Relaxed structures from a DFT study of Fe on Si's site in SiC (P63mc); 4H polytype, hexagonal (h) Si site, neutral

They can include metastable forms, forms that only their symmetry keeps from distorting, and reference structures, such as a clean host or a free molecule. Many lattices were held, and may come from another functional.

A supercell with the defect (36 C, 1 Fe and 35 Si atoms), relaxed in r2SCAN:
72
Lattice="9.228 0 0 4.614 7.9917 0 0 0 10.0714" pbc="T T T"
Si 3.075 0 0
Si 6.152 0 0
Si 4.614 2.663 0.001
Si 6.152 5.328 0.001
Si 9.228 5.327 0
Si 12.303 5.328 0.001
C 1.55 2.67 1.881
C 4.614 2.664 1.888
C 7.678 2.671 1.881
C 3.076 5.327 1.888
C 6.151 5.328 1.888
C 9.228 5.331 1.887
C 4.613 7.978 1.881
C 7.692 7.99 1.887
C 10.763 7.99 1.887
Si 3.076 1.767 2.526
Si 6.153 1.767 2.525
Fe 9.228 1.776 2.508
Si 4.614 4.44 2.521
Si 7.697 4.444 2.526
Si 10.757 4.443 2.525
Si 6.158 7.109 2.525
Si 9.228 7.104 2.518
Si 12.296 7.108 2.526
C 3.08 1.775 4.414
C 6.148 1.775 4.414
C 9.228 1.776 4.426
C 4.614 4.44 4.414
C 7.688 4.444 4.414
C 10.766 4.443 4.414
C 6.154 7.101 4.414
C 9.228 7.104 4.411
C 12.301 7.1 4.414
Si 3.077 -0.001 5.037
Si 1.539 2.665 5.025
Si 4.614 2.664 5.037
Si 7.688 2.665 5.025
Si 3.075 5.327 5.037
Si 6.152 5.328 5.037
Si 9.227 5.329 5.037
Si 4.613 7.989 5.025
Si 10.765 7.991 5.037
C 6.15 -0.001 6.923
C 1.538 2.664 6.919
C 4.614 2.664 6.924
C 7.689 2.664 6.919
C 3.075 5.328 6.924
C 6.152 5.328 6.924
C 9.228 5.329 6.923
C 4.614 7.991 6.919
C 7.691 7.991 6.923
Si 1.538 0.887 7.547
Si 7.689 0.888 7.547
Si 9.228 3.552 7.547
Si 4.614 0.888 7.554
Si 3.076 3.552 7.552
Si 6.152 3.552 7.552
Si 4.613 6.215 7.552
Si 7.689 6.216 7.554
Si 10.766 6.215 7.554
C 1.539 0.887 9.44
C 4.613 0.888 9.448
C 7.688 0.887 9.44
C 3.076 3.552 9.447
C 6.151 3.552 9.447
C 9.228 3.553 9.44
C 4.613 6.215 9.447
C 7.69 6.216 9.448
C 10.765 6.216 9.448
Si 9.227 0.007 10.063
Si 7.696 2.661 10.063
Si 10.76 2.66 10.063

A supercell with the defect (128 C, 1 Fe and 127 Si atoms), relaxed in r2SCAN:
256
Lattice="12.304 0 0 6.152 10.6556 0 0 0 20.1428" pbc="T T T"
Si 3.075 -0.001 0
Si 6.151 -0.001 0
Si 9.227 -0.001 0
Si 4.612 2.663 0
Si 7.69 2.662 0
Si 3.074 5.327 0
Si 6.151 5.327 0.001
Si 9.228 5.327 0.002
Si 12.303 5.326 0
Si 7.689 7.992 0.002
Si 10.765 7.991 0
Si 13.841 7.991 0
Si 16.917 7.992 0.001
C 1.55 2.671 1.882
C 4.615 2.664 1.888
C 7.69 2.664 1.888
C 10.754 2.67 1.882
C 3.076 5.329 1.888
C 6.152 5.328 1.888
C 9.229 5.328 1.889
C 12.303 5.332 1.888
C 4.614 7.991 1.888
C 7.691 7.992 1.889
C 10.766 7.991 1.888
C 13.841 7.991 1.888
C 6.151 10.643 1.882
C 9.231 10.652 1.888
C 12.303 10.654 1.888
C 15.375 10.652 1.888
Si 3.077 1.766 2.527
Si 6.153 1.774 2.521
Si 9.23 1.766 2.526
Fe 12.307 1.779 2.51
Si 4.614 4.441 2.52
Si 7.692 4.441 2.52
Si 10.771 4.444 2.524
Si 13.835 4.446 2.527
Si 6.154 7.106 2.52
Si 9.229 7.104 2.519
Si 12.304 7.106 2.519
Si 15.379 7.106 2.521
Si 7.696 9.77 2.524
Si 10.768 9.766 2.519
Si 13.84 9.767 2.519
Si 16.911 9.774 2.526
C 3.083 1.777 4.416
C 6.154 1.777 4.413
C 9.225 1.776 4.415
C 12.307 1.778 4.427
C 4.616 4.441 4.413
C 7.692 4.441 4.413
C 10.766 4.446 4.414
C 13.846 4.446 4.415
C 6.154 7.105 4.413
C 9.23 7.105 4.412
C 12.306 7.106 4.413
C 15.382 7.106 4.413
C 7.694 9.765 4.414
C 10.768 9.769 4.413
C 13.843 9.769 4.413
C 16.917 9.766 4.415
Si 3.077 0 5.038
Si 6.153 0 5.037
Si 9.228 0 5.039
Si 1.542 2.666 5.027
Si 4.616 2.665 5.037
Si 7.69 2.665 5.037
Si 10.765 2.666 5.027
Si 3.078 5.33 5.037
Si 6.153 5.329 5.036
Si 9.228 5.33 5.037
Si 12.304 5.329 5.038
Si 4.614 7.991 5.037
Si 7.691 7.991 5.037
Si 10.767 7.992 5.036
Si 13.842 7.992 5.037
Si 6.153 10.654 5.026
C 0 0 6.921
C 3.076 0 6.924
C 6.152 0 6.924
C 9.228 0 6.925
C 1.539 2.665 6.922
C 4.615 2.664 6.924
C 7.69 2.664 6.924
C 10.766 2.664 6.921
C 3.077 5.329 6.924
C 6.152 5.328 6.924
C 9.228 5.328 6.924
C 12.304 5.328 6.924
C 4.614 7.991 6.924
C 7.69 7.991 6.924
C 10.766 7.992 6.924
C 13.842 7.992 6.924
Si 1.537 0.888 7.551
Si 4.613 0.887 7.555
Si 7.689 0.888 7.555
Si 10.766 0.888 7.551
Si 3.076 3.552 7.554
Si 6.151 3.552 7.555
Si 9.227 3.551 7.553
Si 12.303 3.55 7.551
Si 4.614 6.215 7.555
Si 7.689 6.215 7.555
Si 10.765 6.215 7.555
Si 13.841 6.215 7.555
Si 6.151 8.879 7.553
Si 9.227 8.879 7.555
Si 12.303 8.879 7.555
Si 15.379 8.879 7.555
C 1.536 0.886 9.446
C 4.612 0.886 9.448
C 7.688 0.886 9.448
C 10.764 0.886 9.446
C 3.074 3.55 9.448
C 6.15 3.55 9.448
C 9.226 3.55 9.447
C 12.302 3.55 9.446
C 4.612 6.214 9.448
C 7.688 6.214 9.448
C 10.764 6.214 9.448
C 13.84 6.214 9.448
C 6.15 8.878 9.447
C 9.226 8.878 9.448
C 12.302 8.878 9.448
C 15.378 8.878 9.448
Si -0.001 -0.001 10.07
Si 3.075 -0.001 10.071
Si 6.151 -0.001 10.071
Si 9.227 -0.001 10.071
Si 1.537 2.663 10.07
Si 4.613 2.663 10.071
Si 7.689 2.663 10.071
Si 10.765 2.663 10.07
Si 3.075 5.327 10.071
Si 6.151 5.327 10.072
Si 9.227 5.327 10.071
Si 12.303 5.326 10.071
Si 4.613 7.991 10.071
Si 7.689 7.991 10.071
Si 10.765 7.991 10.071
Si 13.841 7.991 10.071
C 0 0 11.958
C 3.076 0 11.958
C 6.152 0 11.959
C 9.228 0 11.958
C 1.538 2.664 11.958
C 4.614 2.664 11.959
C 7.69 2.664 11.959
C 10.766 2.664 11.958
C 3.076 5.328 11.959
C 6.152 5.328 11.959
C 9.228 5.328 11.959
C 12.304 5.328 11.958
C 4.614 7.991 11.959
C 7.69 7.991 11.959
C 10.766 7.991 11.959
C 13.842 7.991 11.959
Si 3.077 1.777 12.589
Si 6.153 1.777 12.589
Si 9.229 1.777 12.589
Si 12.305 1.777 12.588
Si 4.615 4.44 12.59
Si 7.691 4.44 12.59
Si 10.767 4.44 12.589
Si 13.843 4.44 12.589
Si 6.153 7.104 12.59
Si 9.229 7.104 12.589
Si 12.305 7.104 12.589
Si 15.381 7.104 12.589
Si 7.691 9.768 12.589
Si 10.767 9.768 12.589
Si 13.843 9.768 12.589
Si 16.919 9.768 12.589
C 3.078 1.778 14.482
C 6.154 1.778 14.483
C 9.23 1.778 14.482
C 12.306 1.778 14.482
C 4.616 4.442 14.483
C 7.692 4.442 14.484
C 10.768 4.442 14.482
C 13.844 4.442 14.482
C 6.154 7.106 14.484
C 9.23 7.106 14.483
C 12.306 7.106 14.483
C 15.382 7.106 14.483
C 7.692 9.769 14.482
C 10.768 9.769 14.483
C 13.844 9.769 14.483
C 16.92 9.769 14.482
Si 0.001 0.001 15.105
Si 3.077 0.001 15.106
Si 6.153 0.001 15.107
Si 9.229 0.001 15.105
Si 1.539 2.665 15.105
Si 4.615 2.665 15.106
Si 7.691 2.665 15.106
Si 10.767 2.665 15.105
Si 3.077 5.329 15.106
Si 6.153 5.329 15.107
Si 9.229 5.329 15.106
Si 12.305 5.329 15.106
Si 4.615 7.993 15.106
Si 7.691 7.993 15.107
Si 10.767 7.993 15.107
Si 13.843 7.993 15.107
C 0 0 16.992
C 3.077 0 16.993
C 6.152 0 16.995
C 9.227 0 16.993
C 1.539 2.664 16.992
C 4.615 2.664 16.994
C 7.69 2.664 16.994
C 10.766 2.664 16.992
C 3.076 5.328 16.994
C 6.152 5.328 16.995
C 9.228 5.328 16.994
C 12.304 5.329 16.993
C 4.614 7.992 16.994
C 7.691 7.992 16.995
C 10.766 7.992 16.995
C 13.842 7.992 16.995
Si 1.539 0.887 17.621
Si 4.613 0.887 17.625
Si 7.689 0.887 17.625
Si 10.764 0.887 17.621
Si 3.075 3.551 17.623
Si 6.152 3.551 17.626
Si 9.228 3.551 17.623
Si 12.303 3.553 17.621
Si 4.613 6.215 17.626
Si 7.69 6.215 17.626
Si 10.765 6.215 17.625
Si 13.841 6.215 17.625
Si 6.152 8.88 17.624
Si 9.227 8.879 17.625
Si 12.303 8.879 17.626
Si 15.379 8.879 17.625
C 1.537 0.886 19.513
C 4.612 0.886 19.519
C 7.688 0.886 19.519
C 10.762 0.885 19.513
C 3.075 3.551 19.517
C 6.15 3.55 19.52
C 9.226 3.551 19.518
C 12.302 3.551 19.513
C 4.612 6.214 19.52
C 7.689 6.214 19.52
C 10.764 6.214 19.519
C 13.84 6.214 19.519
C 6.15 8.878 19.518
C 9.226 8.878 19.519
C 12.302 8.878 19.519
C 15.378 8.878 19.519
Si 12.302 0.007 20.136
Si 10.771 2.659 20.136
Si 13.836 2.66 20.134

A supercell with the defect (36 C, 1 Fe and 35 Si atoms), relaxed in HSE06 with r2SCAN's correction to the forces for the k-mesh:
72
Lattice="9.2062 0 0 4.6031 7.9728 0 0 0 10.0483" pbc="T T T"
Si 4.6 2.654 0.001
Si 6.134 5.313 0.001
Si 9.203 5.312 0
Si 12.271 5.313 0.002
Si 7.668 7.971 0
Si 10.738 7.971 0
C 1.545 2.662 1.878
C 4.603 2.657 1.885
C 7.662 2.663 1.879
C 3.068 5.314 1.885
C 6.137 5.315 1.885
C 9.206 5.318 1.884
C 4.602 7.961 1.878
C 7.675 7.97 1.884
C 10.738 7.97 1.884
Si 3.072 1.765 2.521
Si 6.141 1.765 2.52
Fe 9.21 1.774 2.5
Si 4.605 4.431 2.516
Si 7.681 4.436 2.521
Si 10.735 4.435 2.521
Si 6.147 7.093 2.52
Si 9.209 7.089 2.513
Si 12.271 7.093 2.521
C 3.079 1.777 4.405
C 6.14 1.777 4.405
C 9.212 1.778 4.411
C 4.609 4.435 4.404
C 7.676 4.44 4.405
C 10.748 4.439 4.404
C 6.146 7.09 4.404
C 9.212 7.093 4.401
C 12.278 7.09 4.405
Si 0.003 0.001 5.014
Si 3.073 0.003 5.026
Si 6.139 0.003 5.026
Si 1.539 2.662 5.014
Si 4.606 2.661 5.026
Si 7.673 2.662 5.014
Si 3.071 5.318 5.026
Si 6.14 5.319 5.026
Si 9.209 5.32 5.026
C 1.535 2.658 6.904
C 4.604 2.657 6.909
C 7.672 2.658 6.904
C 3.069 5.315 6.909
C 6.138 5.315 6.909
C 9.207 5.316 6.908
C 4.604 7.972 6.904
C 7.674 7.972 6.908
C 10.74 7.972 6.908
Si 1.532 0.883 7.531
Si 4.601 0.884 7.538
Si 7.669 0.883 7.531
Si 3.067 3.541 7.536
Si 6.135 3.541 7.536
Si 9.204 3.541 7.531
Si 4.601 6.199 7.536
Si 7.67 6.199 7.538
Si 10.738 6.199 7.538
C 1.529 0.879 9.419
C 4.597 0.88 9.427
C 7.664 0.88 9.419
C 3.063 3.538 9.426
C 6.131 3.538 9.426
C 9.2 3.54 9.419
C 4.596 6.195 9.426
C 7.666 6.196 9.427
C 10.734 6.196 9.427
Si 9.202 0.004 10.04
Si 7.674 2.652 10.04
Si 10.732 2.651 10.039

A supercell with the defect (36 C, 1 Fe and 35 Si atoms), relaxed in PBEsol with r2SCAN's correction to the forces for the k-mesh:
72
Lattice="9.2371 0 0 4.6185 7.9995 0 0 0 10.0796" pbc="T T T"
Si 4.615 2.663 0.002
Si 6.155 5.331 0.002
Si 9.233 5.33 0
Si 12.311 5.331 0.002
Si 7.693 7.998 0
Si 10.774 7.998 0
C 9.236 0 1.888
C 1.537 2.664 1.889
C 4.619 2.666 1.891
C 7.699 2.666 1.887
C 3.079 5.332 1.891
C 6.157 5.332 1.891
C 9.237 5.336 1.889
C 7.701 7.997 1.889
C 10.773 7.997 1.889
Si 3.08 1.77 2.53
Si 6.163 1.769 2.529
Fe 9.237 1.777 2.512
Si 4.621 4.446 2.525
Si 7.71 4.449 2.529
Si 10.769 4.447 2.529
Si 6.168 7.12 2.529
Si 9.239 7.112 2.52
Si 12.309 7.118 2.53
C 3.091 1.783 4.419
C 6.161 1.783 4.418
C 9.245 1.784 4.416
C 4.625 4.45 4.419
C 7.702 4.455 4.418
C 10.784 4.454 4.418
C 6.167 7.114 4.418
C 9.243 7.117 4.415
C 12.319 7.113 4.419
Si 0.003 0.002 5.026
Si 3.083 0.003 5.042
Si 6.16 0.003 5.042
Si 1.544 2.671 5.026
Si 4.622 2.67 5.042
Si 7.7 2.671 5.026
Si 3.082 5.336 5.042
Si 6.161 5.337 5.042
Si 9.24 5.338 5.042
C 0.001 0 6.923
C 1.541 2.666 6.923
C 4.62 2.666 6.932
C 7.699 2.666 6.923
C 3.08 5.333 6.931
C 6.159 5.333 6.931
C 9.238 5.334 6.929
C 7.7 7.998 6.929
C 10.776 7.999 6.929
Si 1.538 0.886 7.553
Si 4.617 0.886 7.562
Si 7.695 0.886 7.552
Si 3.077 3.552 7.559
Si 6.157 3.553 7.559
Si 9.236 3.553 7.553
Si 4.617 6.22 7.559
Si 7.696 6.22 7.562
Si 10.775 6.219 7.561
C 1.534 0.882 9.447
C 7.689 0.883 9.447
C 9.231 3.552 9.447
C 4.612 0.883 9.457
C 3.072 3.55 9.457
C 6.152 3.55 9.457
C 4.612 6.217 9.457
C 7.691 6.217 9.457
C 10.77 6.217 9.457
Si 9.233 0.008 10.072
Si 7.703 2.66 10.072
Si 10.765 2.659 10.074
